Relaxed structures from a DFT study of these cases:
- an inhibitor layer of acetic acid (bound by AcOH + OH* → C2H3O2* + H2O) on a disordered RuO2 layer on Ru(0001), with 3.8 OH per nm² (a model of ruthenium's native oxide)
- a full inhibitor layer of acetic acid (bound by AcOH + OH* → C2H3O2* + H2O) on a disordered RuO2 layer on Ru(0001), with 3.8 OH per nm² (a model of ruthenium's native oxide)

They can include metastable forms and reference structures, such as a clean host or a free molecule. Learned potentials proposed many of the starting structures, and made any amorphous part.

A slab (H6O35Ru91, net moment 3.8 μB), relaxed in r2SCAN+rVV10 with the first 25 atoms held:
132
Lattice="13.485 0 0 -6.7425 11.6784 0 0 0 27.5" pbc="T T F"
Ru 1.348 0.779 6
Ru 4.045 0.779 6
Ru 6.742 0.779 6
Ru 9.439 0.779 6
Ru 12.136 0.779 6
Ru 0 3.114 6
Ru 2.697 3.114 6
Ru 5.394 3.114 6
Ru 8.091 3.114 6
Ru 10.788 3.114 6
Ru -1.349 5.45 6
Ru 1.348 5.45 6
Ru 4.045 5.45 6
Ru 6.742 5.45 6
Ru 9.439 5.45 6
Ru -2.697 7.786 6
Ru 0 7.786 6
Ru 2.697 7.786 6
Ru 5.394 7.786 6
Ru 8.091 7.786 6
Ru -4.046 10.121 6
Ru -1.349 10.121 6
Ru 1.348 10.121 6
Ru 4.045 10.121 6
Ru 6.742 10.121 6
Ru 5.386 1.56 8.03
Ru 1.338 3.899 8.026
Ru 4.035 3.902 8.041
Ru 9.432 3.879 8.013
Ru -2.68 6.226 8.022
Ru -0.018 6.244 8.034
Ru -4.042 8.545 8.04
Ru -1.345 8.569 8.05
Ru 1.354 8.567 8.036
Ru 6.744 8.558 8.016
Ru -5.374 10.916 8.039
Ru -2.7 10.889 8.039
Ru 0.006 1.538 8.068
Ru 8.098 1.548 8.066
Ru 10.782 1.544 8.073
Ru 2.666 1.564 8.073
Ru -1.359 3.895 8.057
Ru 6.745 3.882 8.062
Ru 2.731 6.236 8.053
Ru 5.411 6.208 8.074
Ru 8.074 6.237 8.054
Ru 4.073 8.59 8.067
Ru -0.001 10.893 8.06
Ru 2.714 10.888 8.103
Ru 5.392 10.914 8.068
Ru 9.44 5.419 10.034
Ru 1.346 5.528 10.029
Ru 6.683 0.755 10.113
Ru 4.034 0.871 10.103
Ru 5.386 3.087 10.107
Ru 8.095 3.059 10.113
Ru 10.742 3.094 10.057
Ru -0.031 3.189 10.075
Ru 2.603 3.169 10.135
Ru 6.775 5.36 10.147
Ru -2.687 7.74 10.086
Ru 5.432 7.697 10.143
Ru -0.013 7.798 10.113
Ru 2.777 7.793 10.1
Ru 8.168 7.781 10.126
Ru 1.251 10.029 10.147
Ru -3.993 10.065 10.102
Ru 6.822 10.253 10.062
Ru 1.307 0.828 10.225
Ru 12.165 0.811 10.182
Ru 9.432 0.851 10.201
Ru -1.301 5.439 10.168
Ru 4.102 5.455 10.16
Ru -1.3 10.125 10.157
Ru 4.256 10.051 10.284
O 2.61 10.769 11.385
O -0.585 4.276 11.768
O -2.708 9.892 11.819
O 6.573 0.575 12.039
O 3.988 1.312 11.978
O 8.877 2.189 11.951
O 9.507 5.119 11.952
O 1.195 6.093 11.997
O 5.702 7.391 12.044
O 2.244 3.474 12.103
O 8.464 7.661 12.122
O 2.994 7.963 12.073
O 11.895 1.11 12.203
Ru 6.827 8.926 12.242
O 5.085 9.961 12.234
O 1.299 1.021 12.26
Ru 4.115 3.272 12.344
O 6.886 4.801 12.284
Ru -3.914 11.507 12.344
O 4.161 5.29 12.4
Ru 6.529 11.362 12.377
Ru 6.852 2.474 12.459
Ru -2.987 8.046 12.629
Ru -2.149 5.511 12.708
Ru -0.268 7.495 12.677
Ru 1.693 9.373 12.666
Ru -0.798 10.449 12.789
O -5.396 10.26 12.908
Ru 0.864 4.556 13.152
O 10.998 3.68 13.299
Ru 8.254 5.871 13.252
Ru 2.672 6.452 13.252
Ru 5.794 5.989 13.484
O 5.333 2.747 13.56
O -1.423 8.709 13.588
Ru 12.068 2.1 13.814
Ru 9.315 2.792 13.773
O -0.538 5.836 13.785
O -3.387 6.548 13.815
O 1.307 7.832 13.821
O 0.77 10.562 13.799
O -2.446 11.259 13.859
O 0.117 3.028 14.037
H 7.743 0.778 14.126
H 4.538 0.474 14.15
O 7.648 1.748 14.231
O 8.436 4.297 14.339
O 7.14 7.056 14.316
O 12.912 0.304 14.382
O 4.284 6.99 14.422
O 2.278 4.913 14.598
H 5.514 11.435 14.834
O 10.546 1.928 14.886
H 6.397 4.183 15.023
O 5.671 4.827 14.985
H 4.23 6.597 15.306
H 1.852 5.23 15.406

A slab (C10H16O40Ru91, net moment 1.4 μB), relaxed in r2SCAN+rVV10 with the first 25 atoms held:
157
Lattice="13.485 0 0 -6.7425 11.6784 0 0 0 27.5" pbc="T T F"
Ru 1.348 0.779 6
Ru 4.045 0.779 6
Ru 6.742 0.779 6
Ru 9.439 0.779 6
Ru 12.136 0.779 6
Ru 0 3.114 6
Ru 2.697 3.114 6
Ru 5.394 3.114 6
Ru 8.091 3.114 6
Ru 10.788 3.114 6
Ru -1.349 5.45 6
Ru 1.348 5.45 6
Ru 4.045 5.45 6
Ru 6.742 5.45 6
Ru 9.439 5.45 6
Ru -2.697 7.786 6
Ru 0 7.786 6
Ru 2.697 7.786 6
Ru 5.394 7.786 6
Ru 8.091 7.786 6
Ru -4.046 10.121 6
Ru -1.349 10.121 6
Ru 1.348 10.121 6
Ru 4.045 10.121 6
Ru 6.742 10.121 6
Ru 5.38 1.563 8.034
Ru -1.357 3.899 8.049
Ru 1.356 3.894 8.028
Ru 6.746 3.86 8.034
Ru 9.421 3.874 8.017
Ru -2.667 6.239 8.019
Ru -0.014 6.243 8.035
Ru 2.722 6.235 8.042
Ru 5.386 6.238 8.036
Ru 8.092 6.267 8.016
Ru -4.045 8.542 8.032
Ru 6.74 8.548 8.025
Ru 1.351 8.57 8.04
Ru -5.378 10.914 8.032
Ru -2.697 10.901 8.048
Ru 5.381 10.917 8.049
Ru 0.011 1.539 8.062
Ru 8.101 1.548 8.083
Ru 10.773 1.54 8.071
Ru 2.687 1.555 8.093
Ru 4.055 3.89 8.066
Ru -1.341 8.578 8.077
Ru 4.079 8.585 8.08
Ru -0.023 10.879 8.069
Ru 2.701 10.888 8.098
Ru 6.786 5.419 9.998
Ru 1.347 5.519 10.03
Ru 9.455 5.45 9.988
Ru 6.785 10.231 10.029
Ru 6.686 0.749 10.11
Ru 5.453 3.068 10.144
Ru 10.742 3.1 10.053
Ru -0.027 3.186 10.055
Ru 4.094 5.453 10.126
Ru -2.698 7.774 10.116
Ru 0.006 7.784 10.137
Ru 2.775 7.772 10.111
Ru -4.046 10.111 10.063
Ru 1.312 0.805 10.219
Ru 4.054 0.866 10.189
Ru 9.425 0.861 10.228
Ru 12.161 0.863 10.183
Ru 8.084 3.016 10.185
Ru 2.644 3.151 10.169
Ru -1.31 5.448 10.173
Ru 5.427 7.691 10.198
Ru 8.166 7.812 10.168
Ru 1.232 10.024 10.158
Ru -1.365 10.095 10.238
Ru 4.22 10.059 10.247
O 2.605 10.74 11.364
O -0.685 4.148 11.763
O 8.956 2.109 11.941
O 6.941 5.118 11.9
O 9.588 5.105 11.864
O 1.24 5.925 12.013
O -2.424 10.112 12.041
O 6.615 0.661 12.06
O 4.08 1.243 12.138
O 2.216 3.348 12.08
O 3.037 7.821 12.098
O 5.001 10.026 12.149
O 1.26 1.037 12.21
O 11.975 1.229 12.157
O 5.587 7.426 12.207
O 8.412 7.707 12.232
O 4.101 5.224 12.254
Ru 6.727 8.958 12.284
Ru 6.476 11.427 12.252
Ru -3.949 11.483 12.252
Ru 4.104 3.18 12.452
Ru 1.788 9.24 12.623
Ru 6.995 2.549 12.653
Ru -2.144 5.424 12.703
Ru -0.179 7.356 12.679
Ru -2.919 8.121 12.665
O -5.453 10.322 12.718
Ru -0.57 10.509 12.814
Ru 0.762 4.314 13.105
Ru 8.262 5.834 13.119
Ru 2.728 6.314 13.249
Ru 5.786 5.801 13.27
O 5.65 3.663 13.481
O -1.273 8.655 13.544
O 11.036 3.735 13.71
O 8.186 3.915 13.663
O -3.371 6.533 13.742
O -0.509 5.71 13.771
O 1.371 7.71 13.827
O 0.986 10.392 13.818
Ru 11.905 1.998 14.028
Ru 9.514 2.518 13.955
O 0.123 2.785 13.99
O 10.358 0.883 14.331
O 7.704 1.54 14.338
O -3.651 11.322 14.297
O 6.159 11.649 14.325
O 3.404 2.833 14.486
O 7.132 6.457 14.483
O 4.337 6.617 14.474
O 6.204 9.41 14.461
O -1.402 11.386 14.486
O 2.193 4.737 14.676
C 5.924 10.523 14.939
C -2.576 11.418 14.951
C 2.68 3.605 15.126
H 4.242 6.234 15.353
C 7.195 1.548 15.599
O 6.274 2.245 15.932
O 9.662 3.05 15.916
O 11.844 2.518 16.024
H 4.196 10.626 16.112
H 8.925 0.446 16.236
H 0.665 11.244 16.247
C 5.277 10.616 16.283
H 1.202 2.872 16.404
C -2.69 11.579 16.439
C 7.866 0.53 16.474
C 10.778 2.99 16.514
C 2.229 3.239 16.502
H 4.614 0.791 16.729
H -3.732 11.653 16.738
H 5.548 11.546 16.779
H 2.862 2.463 16.919
H 5.533 9.746 16.883
H -2.222 10.717 16.918
H 2.208 4.122 17.14
H 7.705 0.783 17.52
H -2.405 4.598 17.832
C 10.831 3.537 17.905
H 9.86 3.446 18.386
H 11.608 3.039 18.482
